Relaxed point defects in AlMg4Ag3In2S10 (C2)

Each is one defect in a periodic cell, named by the atoms that it adds and removes. Nearby atoms may have rearranged, and its site needn't be the most stable one. Unless it was free, the lattice is the bulk crystal's, which may come from another functional.

In in place of one S atom (Ag9Al3In7Mg12S29, charge +3), loosely relaxed in r2SCAN:
60
Lattice="6.2606 -8.6788 0.1191 6.2606 8.6788 0.1191 0.1724 0 12.7768" pbc="T T T"
S 1.791 -1.289 0.494
S 8.083 1.656 0.618
S 8.089 -4.138 0.666
Mg 3.937 -0.255 0.759
Mg 10.012 -2.756 1.313
Mg 10.031 2.959 1.366
S 5.619 4.332 1.719
S 5.603 -7.337 1.844
S 5.662 -1.524 1.87
Ag 7.244 -5.589 2.561
Ag 7.559 0.131 2.575
Ag 7.573 5.788 2.594
S 9.393 -1.507 3.294
S 9.389 4.216 3.347
In 4.922 -2.924 3.905
In 5.541 3.279 3.919
In 11.204 -0.047 4.004
In 2.306 1.16 4.205
S 7.044 7.459 4.431
S 6.871 -4.223 4.587
S 6.939 1.49 4.609
Mg 8.67 -2.776 5.24
Mg 8.851 2.858 5.312
S 4.206 -1.428 5.744
S 4.181 4.262 5.66
S 10.708 1.425 5.885
Ag 6.264 5.363 6.354
Ag 6.517 -5.889 6.477
Mg 1.834 -1.151 6.489
Ag 6.235 -0.105 6.57
S 2.134 1.276 7.11
S 8.34 -1.422 7.229
S 8.413 4.394 7.205
Mg 4.163 -2.924 7.722
Mg 3.946 2.846 7.7
Mg 10.255 -0.018 7.807
S 6.004 7.325 8.212
S 5.884 -4.363 8.449
S 5.777 1.514 8.452
In 7.716 -2.916 9.101
In 7.703 2.838 9.06
In 1.404 0.087 9.233
S 3.296 -1.491 9.584
S 3.358 4.308 9.577
S 9.597 1.381 9.702
Ag 5.271 5.884 10.208
Ag 5.07 -5.675 10.436
Ag 5.159 0.038 10.437
S 7.108 4.266 11.083
S 7.108 -1.51 11.16
S 7.075 -7.193 11.262
Mg 2.69 -2.878 11.499
Mg 2.736 3.045 11.54
Mg 8.971 0.079 11.648
S 10.961 -1.237 12.328
S 4.65 1.72 12.333
S 4.659 -4.079 12.36
Al 0.181 0.007 12.771
Al 6.506 2.912 12.808
Al 6.485 -2.871 12.885

In in place of one S atom (Ag9Al3In7Mg12S29, charge -1), loosely relaxed in r2SCAN:
60
Lattice="6.2606 -8.6788 0.1191 6.2606 8.6788 0.1191 0.1724 0 12.7768" pbc="T T T"
Al 6.221 -2.869 0.128
Al 6.206 2.875 0.145
S 1.751 -1.218 0.456
S 8.069 -4.122 0.568
S 7.978 1.657 0.769
Mg 3.829 -0.089 1.238
Mg 9.99 2.972 1.353
Mg 9.969 -2.808 1.455
S 5.6 -7.244 1.64
S 5.582 -1.618 1.813
S 5.516 4.221 1.852
Ag 7.588 -5.864 2.416
Ag 7.31 5.982 2.532
Ag 7.458 -0.155 2.606
S 9.279 4.465 3.114
S 3.132 1.213 3.188
S 9.521 -1.417 3.346
In 4.932 2.712 3.838
In 11.19 0.372 4.156
S 7.266 -4.257 4.362
S 6.944 1.52 4.549
S 6.821 7.357 4.537
In 4.844 -4.039 4.779
Mg 8.076 3.562 4.979
Mg 2.592 -0.275 5.079
Mg 8.942 -2.776 5.235
S 4.436 4.256 5.728
S 4.438 -1.71 5.778
Ag 6.342 -0.14 6.427
In 10.753 2.247 6.395
Ag 6.442 5.773 6.423
Ag 7.254 -5.457 6.521
S 2.234 1.21 7.056
S 8.43 -1.442 7.251
S 8.278 4.251 7.352
Mg 3.99 2.826 7.664
Mg 3.935 -2.939 7.787
Mg 10.196 0.047 8.075
S 5.872 -4.297 8.401
S 5.753 1.395 8.427
S 5.753 7.229 8.447
In 1.408 -0.119 8.969
In 7.728 -2.898 9.125
In 7.584 2.749 9.208
S 3.288 4.198 9.571
S 3.261 -1.592 9.681
S 9.447 1.349 9.997
Ag 5.134 -5.758 10.325
Ag 5.116 -0.013 10.431
Ag 5.106 5.776 10.416
S 7.081 -7.324 11.044
S 7.074 -1.54 11.143
S 7.034 4.233 11.203
Mg 2.657 2.928 11.55
Mg 2.647 -2.893 11.627
Mg 8.845 0.007 11.903
S 4.64 -4.158 12.249
S 4.6 1.628 12.329
S 10.874 -1.275 12.437
Al 12.657 0.034 12.916

In in place of one S atom (Ag9Al3In7Mg12S29, charge -3), loosely relaxed in r2SCAN:
60
Lattice="6.2606 -8.6788 0.1191 6.2606 8.6788 0.1191 0.1724 0 12.7768" pbc="T T T"
Al 6.267 -2.743 0.238
Al 6.193 2.94 0.156
S 1.819 -1.134 0.416
S 8.114 -4.041 0.612
S 7.964 1.736 0.83
Mg 3.904 -0.028 1.253
Mg 10.003 3.009 1.382
Mg 9.963 -2.658 1.526
S 5.624 -7.222 1.664
S 5.455 4.281 1.853
S 5.557 -1.605 1.989
Ag 7.398 5.893 2.292
Ag 7.626 -5.852 2.389
Ag 7.523 -0.176 2.716
S 3.167 1.216 3.215
S 9.201 4.389 3.153
S 9.699 -1.254 3.467
In 4.919 2.795 3.87
S 7.27 -4.179 4.266
In 11.697 0.373 4.31
S 7.096 7.186 4.443
S 6.852 1.533 4.589
In 4.854 -4.122 4.754
Mg 2.811 -0.392 5.095
Mg 8.271 3.366 5.192
Mg 8.9 -2.699 5.254
S 4.377 4.303 5.745
Ag 7.131 -6.159 5.817
S 4.555 -1.855 5.879
In 10.54 2.116 6.283
Ag 6.249 5.945 6.434
Ag 6.414 -0.136 6.51
S 2.408 1.105 7.026
S 8.357 -1.557 7.296
S 8.124 4.484 7.436
Mg 3.922 2.912 7.725
S 5.654 -5.127 7.85
Mg 4.095 -3.193 7.87
Mg 9.951 0.031 8.071
S 5.728 1.476 8.468
S 5.666 7.385 8.46
In 1.441 -0.13 8.939
In 7.049 -3.031 9.115
In 7.576 2.846 9.189
S 3.297 -1.632 9.65
S 9.352 -4.405 9.654
S 9.443 1.455 10.006
Ag 5.208 -5.559 10.287
Ag 4.928 5.796 10.321
Ag 5.154 -0.054 10.43
S 7.121 -7.286 11.032
S 6.992 4.318 11.228
S 7.114 -1.354 11.399
Mg 2.673 3.031 11.53
Mg 2.676 -2.873 11.626
Mg 8.895 0.129 11.945
S 4.697 -4.098 12.307
S 4.6 1.684 12.327
S 10.919 -1.22 12.436
Al 6.437 -8.583 12.782

In in place of one S atom (Ag9Al3In7Mg12S29, charge +2, atomic moments summing to 0.6 μB), relaxed in r2SCAN:
60
Lattice="6.2606 -8.6788 0.1191 6.2606 8.6788 0.1191 0.1724 0 12.7768" pbc="T T T"
Al 6.315 -2.918 0.128
S 1.823 -1.327 0.483
S 8.1 -4.182 0.651
S 8.095 1.621 0.69
Mg 3.791 -0.047 1.216
Mg 10.05 -2.893 1.424
Mg 10.074 2.865 1.462
S 5.638 -7.422 1.831
S 5.708 -1.512 1.847
S 5.636 4.149 1.852
Ag 7.53 -5.851 2.485
Ag 7.512 5.756 2.452
Ag 7.667 0.059 2.689
S 3.087 1.19 3.2
S 3.32 -4.526 3.435
S 9.444 -1.615 3.385
In 4.977 2.563 3.777
In 5.191 -2.885 3.89
In 11.311 -0.111 4.115
S 7.016 -4.392 4.509
S 7.158 1.752 4.552
S 7.012 7.008 4.581
Mg 7.413 4.202 4.907
Mg 2.531 -0.166 5.175
Mg 8.889 -3.02 5.276
In 10.224 2.465 5.654
S 4.552 4.182 5.678
S 4.517 -1.446 5.764
Ag 6.487 0.132 6.4
Ag 6.54 -5.566 6.636
Ag 6.24 5.896 6.735
S 2.011 1.343 7.055
S 8.316 -1.567 7.194
S 8.43 4.237 7.179
Mg 3.919 2.807 7.65
Mg 3.951 -2.84 7.695
Mg 10.052 -0.235 8.142
S 5.734 1.444 8.433
S 5.658 -4.301 8.569
S 5.731 7.276 8.653
In 1.418 -0.022 9.039
In 7.618 -2.987 9.137
In 7.606 2.809 9.084
S 3.274 -1.528 9.621
S 3.236 4.185 9.563
S 9.51 1.389 9.797
Ag 5.165 -0.021 10.42
Ag 5.059 5.636 10.523
Ag 5.141 -5.805 10.557
S 7.107 4.208 11.143
S 7.106 -7.333 11.189
S 7.111 -1.556 11.171
Mg 2.72 -2.911 11.534
Mg 2.714 2.914 11.574
Mg 8.958 0.019 11.756
S 4.668 1.609 12.333
S 4.654 -4.15 12.439
S 10.909 -1.308 12.465
Al 6.477 2.838 12.864
Al 6.445 8.621 12.876

In in place of one S atom (Ag9Al3In7Mg12S29, charge -2, atomic moments summing to 0.4 μB), loosely relaxed in r2SCAN:
60
Lattice="6.2606 -8.6788 0.1191 6.2606 8.6788 0.1191 0.1724 0 12.7768" pbc="T T T"
Al 6.216 -2.854 0.145
Al 6.203 2.887 0.149
S 1.763 -1.183 0.438
S 8.071 -4.102 0.568
S 7.962 1.655 0.787
Mg 3.836 -0.058 1.252
Mg 9.964 2.987 1.396
Mg 9.958 -2.772 1.465
S 5.611 -7.212 1.602
S 5.573 -1.604 1.826
S 5.49 4.242 1.834
Ag 7.585 -5.845 2.43
Ag 7.382 5.899 2.428
Ag 7.466 -0.174 2.662
S 3.137 1.238 3.19
S 9.226 4.368 3.207
S 9.57 -1.384 3.368
In 4.925 2.769 3.85
In 11.362 0.357 4.125
S 7.275 -4.216 4.339
S 6.923 7.315 4.434
S 6.845 1.481 4.558
In 4.861 -4.127 4.829
Mg 2.653 -0.302 5.06
Mg 8.915 -2.744 5.246
Mg 8.356 3.217 5.195
S 4.391 4.282 5.738
S 4.46 -1.765 5.781
In 10.735 2.066 6.277
Ag 7.13 -5.654 6.416
Ag 6.258 5.93 6.381
Ag 6.324 -0.161 6.461
S 2.325 1.173 7.044
S 8.408 -1.449 7.282
S 8.111 4.447 7.38
Mg 3.989 2.847 7.67
Mg 3.907 -2.977 7.789
Mg 10.141 0.097 8.068
S 5.87 -4.316 8.372
S 5.775 1.439 8.44
S 5.703 7.288 8.487
In 1.415 -0.118 8.929
In 7.686 -2.918 9.127
In 7.62 2.825 9.151
S 3.279 4.205 9.584
S 3.271 -1.586 9.681
S 9.445 1.404 10.005
Ag 5.155 -5.715 10.331
Ag 5.134 -0.005 10.411
Ag 5.114 5.772 10.413
S 7.095 -7.315 11.021
S 7.074 -1.532 11.161
S 7.038 4.245 11.217
Mg 2.647 -2.878 11.627
Mg 2.658 2.936 11.557
Mg 8.84 0.04 11.89
S 4.632 -4.148 12.277
S 4.604 1.633 12.32
S 10.868 -1.252 12.43
Al 6.4 -8.624 12.772

In in place of one Ag atom (Ag8Al3In7Mg12S30, charge +2), relaxed in r2SCAN:
60
Lattice="6.2606 -8.6788 0.1191 6.2606 8.6788 0.1191 0.1724 0 12.7768" pbc="T T T"
S 1.803 -1.249 0.544
S 8.055 1.638 0.645
S 8.066 -4.143 0.697
Mg 3.772 0.033 1.297
Mg 10.042 -2.841 1.425
Mg 10.01 2.93 1.377
S 5.628 -7.299 1.828
S 5.641 -1.556 1.849
S 5.634 4.263 1.842
Ag 7.614 -5.814 2.562
Ag 7.575 0.017 2.554
Ag 7.575 5.797 2.588
S 3.213 1.361 3.254
S 9.45 -1.503 3.386
S 9.45 4.232 3.355
In 4.991 -2.92 3.866
In 11.394 -0.095 3.934
In 5.112 2.825 3.87
S 7.008 1.471 4.538
S 6.977 -4.312 4.577
S 6.995 7.268 4.574
Mg 2.57 -0.033 5.13
Mg 8.873 -2.875 5.31
Mg 8.739 2.928 5.29
S 4.39 4.267 5.748
S 4.408 -1.495 5.78
S 10.704 1.445 5.9
In 6.349 -5.754 6.506
Ag 6.344 0.039 6.509
Ag 6.341 5.744 6.508
S 1.993 1.442 7.109
S 8.288 -1.494 7.23
S 8.303 4.272 7.261
Mg 3.826 -2.878 7.699
Mg 3.958 2.924 7.719
Mg 10.125 -0.031 7.878
S 5.719 -4.314 8.438
S 5.697 7.268 8.442
S 5.689 1.472 8.48
In 7.706 -2.92 9.143
In 1.303 -0.098 9.074
In 7.586 2.829 9.14
S 3.247 -1.505 9.623
S 3.246 4.231 9.653
S 9.484 1.364 9.755
Ag 5.116 5.796 10.43
Ag 5.089 -5.824 10.458
Ag 5.117 0.014 10.462
S 7.075 -7.303 11.182
S 7.058 -1.556 11.16
S 7.064 4.264 11.169
Mg 2.656 -2.841 11.586
Mg 2.691 2.93 11.632
Mg 8.926 0.035 11.711
S 4.634 -4.142 12.312
S 4.645 1.639 12.367
S 10.895 -1.246 12.469
Al 6.436 -2.923 12.893
Al 6.436 2.899 12.894
Al 6.437 8.665 12.894

In in place of one Ag atom (Ag8Al3In7Mg12S30, charge +1, atomic moments summing to 0.7 μB), relaxed in r2SCAN:
60
Lattice="6.2606 -8.6788 0.1191 6.2606 8.6788 0.1191 0.1724 0 12.7768" pbc="T T T"
Al 0.001 -0.003 0
S 1.791 -1.253 0.552
S 8.054 -4.146 0.66
S 8.059 1.652 0.659
Mg 3.75 0.053 1.282
Mg 10.029 -2.864 1.399
Mg 10.02 2.932 1.415
S 5.624 -7.313 1.839
S 5.615 -1.514 1.817
S 5.625 4.258 1.841
Ag 7.591 -5.8 2.563
Ag 7.579 0.009 2.566
Ag 7.572 5.794 2.602
S 9.445 -1.536 3.345
S 3.182 1.354 3.252
S 9.456 4.251 3.372
In 5.029 -2.9 3.852
In 5.069 2.827 3.879
In 11.341 -0.094 3.961
S 6.99 -4.226 4.489
S 6.97 1.482 4.527
S 6.977 7.281 4.568
Mg 2.564 -0.038 5.157
Mg 8.846 -2.86 5.297
Mg 8.728 2.911 5.284
S 4.404 -1.498 5.769
S 4.371 4.278 5.757
S 10.572 1.358 5.854
In 6.364 -5.783 6.49
Ag 6.344 0.028 6.506
Ag 6.338 5.753 6.509
S 8.292 -1.495 7.241
S 2.129 1.342 7.175
S 8.314 4.283 7.255
Mg 3.854 -2.872 7.711
Mg 3.97 2.903 7.73
Mg 10.134 -0.038 7.859
S 5.709 -4.252 8.501
S 5.729 1.478 8.489
S 5.715 7.277 8.455
In 7.665 -2.913 9.146
In 1.359 -0.109 9.063
In 7.628 2.828 9.133
S 3.24 4.248 9.636
S 3.258 -1.551 9.668
S 9.512 1.355 9.76
Ag 5.113 -5.81 10.444
Ag 5.118 0.003 10.449
Ag 5.118 5.791 10.422
S 7.077 -7.315 11.177
S 7.084 -1.52 11.178
S 7.072 4.26 11.17
Mg 2.67 -2.867 11.619
Mg 2.677 2.935 11.597
Mg 8.942 0.052 11.726
S 4.646 -4.153 12.348
S 4.637 1.653 12.351
S 10.902 -1.249 12.466
Al 6.435 -2.896 12.888
Al 6.434 2.9 12.893

In in place of one Mg atom (Ag9Al3In7Mg11S30, charge -1), relaxed in r2SCAN:
60
Lattice="6.2606 -8.6788 0.1191 6.2606 8.6788 0.1191 0.1724 0 12.7768" pbc="T T T"
Al 6.326 -2.924 0.199
S 8.098 -4.225 0.65
S 8.026 1.77 0.636
S 7.39 7.057 0.638
In 3.777 -0.36 0.893
Mg 10.014 -2.83 1.387
Mg 10.017 2.967 1.432
S 5.581 -7.308 1.822
S 5.594 4.289 1.889
S 6.057 -1.664 2.044
Ag 7.652 -5.848 2.612
Ag 7.781 0.164 2.602
Ag 7.618 5.73 2.8
S 3.258 1.246 3.162
S 3.284 -4.414 3.297
S 9.533 -1.54 3.395
In 5.041 2.778 3.85
In 5.229 -3.016 3.961
In 11.385 -0.043 4.015
S 7.088 -4.414 4.632
S 7.013 1.543 4.556
S 7.019 7.331 4.629
Mg 2.63 0.003 5.156
Mg 8.854 -2.923 5.308
Mg 8.821 2.914 5.318
S 4.444 -1.524 5.776
S 4.42 4.255 5.758
S 10.645 1.397 5.892
Ag 6.375 0.015 6.478
Ag 6.317 5.794 6.53
Ag 6.342 -5.841 6.604
S 2.082 1.366 7.134
S 8.311 -1.503 7.242
S 8.319 4.336 7.235
Mg 3.903 -2.877 7.732
Mg 3.903 2.884 7.706
Mg 10.136 0.006 7.837
S 5.726 1.502 8.442
S 5.683 -4.294 8.509
S 5.671 7.287 8.489
In 1.333 -0.072 8.995
In 7.598 -2.941 9.117
In 7.595 2.894 9.096
S 3.245 -1.492 9.642
S 3.218 4.27 9.603
S 9.467 1.408 9.736
Ag 5.078 -5.757 10.505
Ag 5.103 0.071 10.46
Ag 5.074 5.809 10.485
S 7.131 4.364 11.095
S 7.027 -7.356 11.182
S 6.996 -1.56 11.184
Mg 2.635 2.933 11.534
Mg 2.682 -2.727 11.65
Mg 8.709 0.15 11.658
S 4.702 1.901 12.189
S 4.634 -4.084 12.412
S 10.582 -1.178 12.39
Al 6.437 3.079 12.853
Al 12.441 -0.045 12.959

In in place of one Al atom (Ag9Al2In7Mg12S30, charge -2), loosely relaxed in r2SCAN:
60
Lattice="6.2606 -8.6788 0.1191 6.2606 8.6788 0.1191 0.1724 0 12.7768" pbc="T T T"
Al 6.258 -3.073 0.118
Al 6.264 2.95 0.125
S 2.05 -1.331 0.418
S 8.045 -4.333 0.624
S 7.989 1.659 0.735
Mg 3.906 -0.062 1.158
Mg 9.868 -2.909 1.505
Mg 9.867 2.998 1.618
S 5.724 -1.652 1.824
S 5.6 4.303 1.84
Ag 7.487 6.021 2.439
S 5.317 -7.005 2.492
Ag 7.591 -5.918 2.61
Ag 7.592 -0.03 2.641
S 3.311 1.301 3.085
S 9.411 -1.572 3.499
S 9.275 4.414 3.494
In 5.094 -3.045 3.872
In 5.096 2.833 3.852
In 11.207 -0.026 4.284
S 7.021 -4.318 4.574
S 6.999 1.511 4.569
S 6.91 7.268 4.561
Mg 2.582 -0.09 4.94
Mg 8.77 -2.911 5.395
Mg 8.822 2.884 5.354
S 4.423 -1.505 5.689
S 4.395 4.279 5.725
S 10.521 1.378 6.216
Ag 6.352 -5.875 6.499
Ag 6.344 -0.014 6.517
Ag 6.35 5.747 6.518
S 2.177 1.378 6.795
S 8.277 -1.501 7.325
S 8.309 4.278 7.293
Mg 3.926 -2.903 7.627
Mg 3.876 2.878 7.657
Mg 10.118 -0.087 8.077
S 5.684 -4.312 8.424
S 5.7 1.514 8.455
S 5.792 7.278 8.466
In 1.496 -0.017 8.737
In 7.607 -3.044 9.141
In 7.61 2.832 9.167
S 3.28 -1.571 9.529
S 3.431 4.422 9.504
S 9.394 1.302 9.938
Ag 5.118 -5.901 10.388
Ag 5.097 -0.024 10.382
S 7.409 -6.966 10.501
Ag 5.215 6.014 10.58
S 6.96 -1.655 11.185
S 7.096 4.299 11.182
Mg 2.853 3.022 11.391
Mg 2.812 -2.896 11.53
Mg 8.775 -0.069 11.858
S 4.709 1.665 12.284
S 4.642 -4.329 12.389
S 10.612 -1.361 12.601
In 6.417 -8.218 12.857

In in place of one Mg atom (Ag18Al6In13Mg23S60, charge +1), relaxed in r2SCAN:
120
Lattice="12.5212 5.7859 0.2381 -6.433 2.8929 -12.8959 -6.2606 14.4647 -0.1191" pbc="T T T"
Al -0.173 11.57 -12.766
S -10.897 16.104 -12.469
S -4.629 7.43 -12.359
S -4.633 18.998 -12.357
S -4.635 13.21 -12.348
S 1.631 10.321 -12.237
S 1.626 16.104 -12.23
Mg -8.919 17.372 -11.75
Mg -8.931 11.607 -11.718
Mg -2.673 8.735 -11.599
Mg -2.669 14.505 -11.595
Mg -2.665 20.284 -11.607
Mg 3.586 11.627 -11.479
S -7.07 10.041 -11.172
S -7.064 15.826 -11.186
S -0.81 7.154 -11.063
S -0.81 12.936 -11.055
S -0.809 18.719 -11.054
S 5.46 10.05 -10.939
Ag -5.139 5.827 -10.428
Ag -5.114 11.569 -10.421
Ag -5.1 17.353 -10.441
Ag 1.153 8.682 -10.306
Ag 1.146 14.46 -10.305
Ag 1.16 20.232 -10.345
S -3.23 4.275 -9.662
S -3.238 10.042 -9.643
S -3.243 15.821 -9.643
S 3.025 7.13 -9.524
S 3.022 12.929 -9.521
S 3.008 18.717 -9.517
In -7.6 14.366 -9.174
In -1.309 5.776 -8.988
In -1.356 11.513 -8.997
In -1.358 17.284 -9.002
In 4.848 8.664 -8.902
In 4.897 14.406 -8.88
S -5.707 7.286 -8.467
S -5.703 13.064 -8.458
S 0.555 4.378 -8.366
S 0.555 10.171 -8.358
S 0.554 15.954 -8.355
S 6.759 7.247 -8.23
In -3.903 2.866 -7.712
Mg -3.906 8.692 -7.714
Mg -3.884 14.459 -7.711
Mg 2.364 5.774 -7.584
Mg 2.349 11.577 -7.591
Mg 2.362 17.335 -7.586
S -8.252 15.851 -7.243
S -2.055 7.196 -7.131
S -2.041 12.97 -7.131
S -2.051 18.748 -7.138
S 4.215 10.086 -7.006
S 4.219 15.864 -7.012
Ag -6.342 11.56 -6.502
Ag -0.026 2.936 -6.361
Ag -0.08 8.69 -6.388
Ag -0.083 14.462 -6.39
Ag 6.127 11.617 -6.266
Ag -0.108 20.186 -6.338
S -4.378 10.084 -5.761
S -4.382 15.862 -5.766
S 1.868 7.184 -5.648
S 1.877 12.975 -5.643
S 1.88 18.749 -5.644
S 8.115 10.101 -5.515
Mg -2.494 5.809 -5.176
Mg -2.524 11.568 -5.183
Mg -2.529 17.346 -5.182
Mg 3.706 8.678 -5.059
Mg 3.728 14.458 -5.064
Mg 3.719 20.213 -5.031
S -6.975 13.065 -4.544
S -0.723 4.39 -4.412
S -0.721 10.172 -4.421
S -0.722 15.954 -4.422
S 5.53 7.283 -4.321
S 5.537 13.069 -4.286
In -5.073 8.63 -3.897
In -5.063 14.4 -3.897
In 1.196 5.73 -3.772
In 1.187 11.514 -3.782
In 1.186 17.284 -3.773
In 7.428 8.588 -3.609
S -3.2 7.14 -3.26
S -3.187 12.929 -3.25
S 3.072 4.253 -3.141
S 3.069 10.043 -3.134
S 3.073 15.825 -3.137
S 9.338 7.149 -3.016
Ag -1.309 2.891 -2.461
Ag -1.315 8.673 -2.48
Ag -1.316 14.46 -2.471
Ag 4.943 5.783 -2.354
Ag 4.945 17.353 -2.355
Ag 4.936 11.572 -2.34
S 0.642 1.359 -1.72
S 0.642 7.149 -1.721
S 0.641 12.937 -1.724
S 6.899 4.255 -1.602
S 6.901 10.045 -1.597
S 6.899 15.829 -1.6
Mg -3.759 11.604 -1.308
Mg 2.498 2.937 -1.191
Mg 2.5 8.724 -1.183
Mg 2.503 14.502 -1.187
Mg 8.758 5.822 -1.058
Mg 8.767 11.62 -1.059
S -1.791 4.537 -0.546
S -1.796 10.316 -0.542
S -1.801 16.109 -0.537
S 4.469 7.429 -0.434
S 4.466 13.216 -0.418
S 4.466 19.001 -0.427
Al -6.261 14.462 -0.126
Al 0.003 5.79 0.001
Al 0.008 11.561 -0.019
Al 0.005 17.353 -0.004
Al 6.265 14.462 0.119

Al in place of one Mg atom (Ag18Al7In12Mg23S60, charge +1), relaxed in r2SCAN:
120
Lattice="12.5212 5.7859 0.2381 -6.433 2.8929 -12.8959 -6.2606 14.4647 -0.1191" pbc="T T T"
Al -6.426 8.673 -12.88
Al -0.174 5.776 -12.756
S -10.911 16.102 -12.458
S -4.628 7.414 -12.33
S -4.641 13.221 -12.344
S -4.627 19.007 -12.345
S 1.627 10.312 -12.236
S 1.631 16.107 -12.247
Mg -8.932 11.61 -11.719
Mg -8.959 17.378 -11.689
Mg -2.672 8.736 -11.587
Mg -2.667 14.513 -11.601
Mg -2.653 20.297 -11.601
Mg 3.583 11.622 -11.476
S -7.069 10.046 -11.168
S -7.078 15.843 -11.191
S -0.803 12.94 -11.081
S -0.795 18.733 -11.051
S -0.822 7.136 -11.027
S 5.472 10.057 -10.936
Ag -5.103 5.79 -10.376
Ag -5.134 11.6 -10.396
Ag -5.106 17.356 -10.433
Ag 1.173 8.658 -10.294
Ag 1.15 14.465 -10.315
Ag 1.149 20.266 -10.289
S -3.246 10.066 -9.645
S -3.238 15.831 -9.646
S -3.254 4.178 -9.509
S 3.094 7.148 -9.502
S 3.025 12.93 -9.519
S 2.997 18.717 -9.517
In -7.646 14.413 -9.176
In -1.332 5.751 -8.953
In -1.351 11.527 -9.01
In -1.352 17.295 -9.003
In 4.921 8.686 -8.874
In 4.9 14.408 -8.878
S -5.697 7.297 -8.46
S 0.565 4.385 -8.356
S 0.556 10.177 -8.365
S -5.748 13.116 -8.446
S 0.553 15.952 -8.357
S 6.921 7.387 -8.178
Al -3.868 2.862 -7.734
Mg -3.906 8.716 -7.713
Mg -3.896 14.476 -7.714
Mg 2.379 5.786 -7.583
Mg 2.353 11.578 -7.59
Mg 2.361 17.332 -7.585
S -8.405 15.94 -7.297
S -2.06 7.211 -7.125
S -2.053 12.98 -7.142
S -2.022 18.773 -7.14
S 4.223 10.094 -6.992
S 4.22 15.863 -7.008
Ag -6.35 11.576 -6.503
Ag -0.099 2.916 -6.384
Ag -0.08 8.705 -6.386
Ag -0.093 14.469 -6.383
Ag -0.067 20.241 -6.392
Ag 6.202 11.561 -6.278
S -4.384 10.103 -5.758
S -4.407 15.89 -5.78
S 8.187 9.964 -5.682
S 1.859 7.186 -5.646
S 1.874 12.978 -5.643
S 1.876 18.753 -5.648
Mg -2.522 5.771 -5.218
Mg -2.527 11.584 -5.181
Mg -2.536 17.361 -5.192
Mg 3.696 8.681 -5.054
Mg 3.738 14.446 -5.064
Mg 3.697 20.252 -5.062
S -6.995 13.105 -4.565
S -0.738 4.386 -4.417
S -0.729 10.181 -4.414
S -0.737 15.963 -4.414
S 5.519 7.276 -4.335
S 5.56 13.046 -4.32
In -5.071 8.629 -3.905
In -5.072 14.421 -3.907
In 1.18 5.728 -3.771
In 1.184 11.52 -3.777
In 1.183 17.288 -3.774
In 7.438 8.576 -3.678
S -3.209 7.112 -3.294
S -3.197 12.951 -3.252
S 3.061 4.252 -3.139
S 3.066 10.048 -3.127
S 3.074 15.825 -3.142
S 9.334 7.152 -3.022
Ag -1.314 2.893 -2.457
Ag -1.331 8.657 -2.486
Ag 4.941 5.779 -2.36
Ag 4.949 11.579 -2.352
Ag -1.328 14.484 -2.447
Ag 4.947 17.369 -2.378
S 0.64 1.364 -1.716
S 0.638 7.141 -1.71
S 0.637 12.95 -1.72
S 6.888 4.244 -1.589
S 6.914 10.026 -1.643
S 6.899 15.836 -1.61
Mg -3.761 11.616 -1.31
Mg 2.498 2.94 -1.18
Mg 2.495 8.725 -1.177
Mg 2.504 14.512 -1.183
Mg 8.749 5.82 -1.066
Mg 8.765 11.612 -1.075
S -1.793 4.538 -0.538
S -1.8 10.319 -0.547
S -1.819 16.105 -0.484
S 4.467 7.424 -0.436
S 4.471 13.225 -0.424
S 4.464 19.006 -0.435
Al 0 11.57 -0.019
Al 6.266 8.673 0.103
Al 6.27 14.472 0.115
Al 12.516 5.787 0.232
